Relaxed structures: Fm-3m PbS(100) on R-3m KSmS2(10-14)

2 cells of PbS(100) on 1 of KSmS2(10-14), with [011] along [1-210]; the film is strained by +3.5% and −2.1% in the plane and +0.0% along its normal. The learned potential PET-MAD placed the film on the substrate, for up to three pairs of terminations. DFT then relaxed up to 6 Å on each side of the interface, with the rest of the substrate held and the rest of the film rigid, and the same atoms of each slab alone.

The interface (7 K, 16 Pb, 30 S and 7 Sm atoms), relaxed in r2SCAN+rVV10:
60
Lattice="4.1143 0 0 0 8.6984 0 0 0 56" pbc="T T F"
S 2.059 8.332 7.231
K 0.004 5.795 7.253
Sm 0 1.358 7.603
S 2.057 3.274 7.577
S 4.114 1.486 10.235
Sm 2.057 3.388 10.318
K 2.057 7.685 10.308
S 4.113 5.24 10.499
S 2.057 3.343 13.081
K 0 0.914 13.247
Sm 0 5.263 13.247
S 2.057 7.184 13.413
S 0 5.289 16.066
K 2.057 2.86 16.232
Sm 2.057 7.209 16.232
S 0 0.431 16.397
S 2.057 7.235 19.051
Sm 0 0.457 19.216
K 0 4.806 19.216
S 2.057 2.377 19.382
S 0.003 0.449 22.012
Sm 2.06 2.367 22.191
K 2.061 6.702 22.154
S 0.003 4.266 22.353
S 2.063 2.365 25.022
K 0.006 8.624 25.096
Sm 0.006 4.308 25.178
S 2.063 6.197 25.234
S 0.008 4.177 27.995
Pb 2.065 1.991 28.123
Pb 2.065 6.412 28.081
S 0.009 8.543 28.165
S 2.067 2.025 31.015
Pb 0.01 4.207 31.084
S 2.067 6.344 31.105
Pb 0.01 8.526 31.052
Pb 2.068 2.01 34.026
S 0.011 4.185 34.026
Pb 2.068 6.359 34.026
S 0.011 8.534 34.026
S 2.068 2.01 36.998
Pb 0.011 4.185 36.998
S 2.068 6.359 36.998
Pb 0.011 8.534 36.998
Pb 2.068 2.01 39.97
S 0.011 4.185 39.97
Pb 2.068 6.359 39.97
S 0.011 8.534 39.97
S 2.068 2.01 42.942
Pb 0.011 4.185 42.942
S 2.068 6.359 42.942
Pb 0.011 8.534 42.942
Pb 2.072 2.01 46.048
Pb 2.072 6.359 46.048
S 0.016 4.181 46.089
S 0.016 8.53 46.089
S 2.066 2.007 48.815
S 2.066 6.356 48.815
Pb 0.011 4.186 48.853
Pb 0.011 8.536 48.853

The strained slab of Fm-3m PbS(100) alone (16 Pb and 16 S atoms), relaxed in r2SCAN+rVV10:
32
Lattice="4.1143 0 0 0 8.6984 0 0 0 34.56" pbc="T T F"
Pb 2.077 2.094 6.912
Pb 2.075 6.444 6.909
S 0.016 4.065 6.952
S 0.015 8.413 6.953
S 2.074 1.958 9.685
Pb 0.016 4.16 9.725
S 2.074 6.309 9.683
Pb 0.016 8.508 9.725
Pb 2.072 1.991 12.824
S 0.015 4.165 12.824
Pb 2.072 6.34 12.824
S 0.015 8.515 12.824
S 2.072 1.991 15.796
Pb 0.015 4.165 15.796
S 2.072 6.34 15.796
Pb 0.015 8.515 15.796
Pb 2.072 1.991 18.768
S 0.015 4.165 18.768
Pb 2.072 6.34 18.768
S 0.015 8.515 18.768
S 2.072 1.991 21.74
Pb 0.015 4.165 21.74
S 2.072 6.34 21.74
Pb 0.015 8.515 21.74
Pb 2.076 1.99 24.846
Pb 2.076 6.34 24.846
S 0.02 4.162 24.887
S 0.02 8.511 24.887
S 2.07 1.988 27.613
S 2.07 6.337 27.613
Pb 0.015 4.167 27.651
Pb 0.015 8.516 27.651
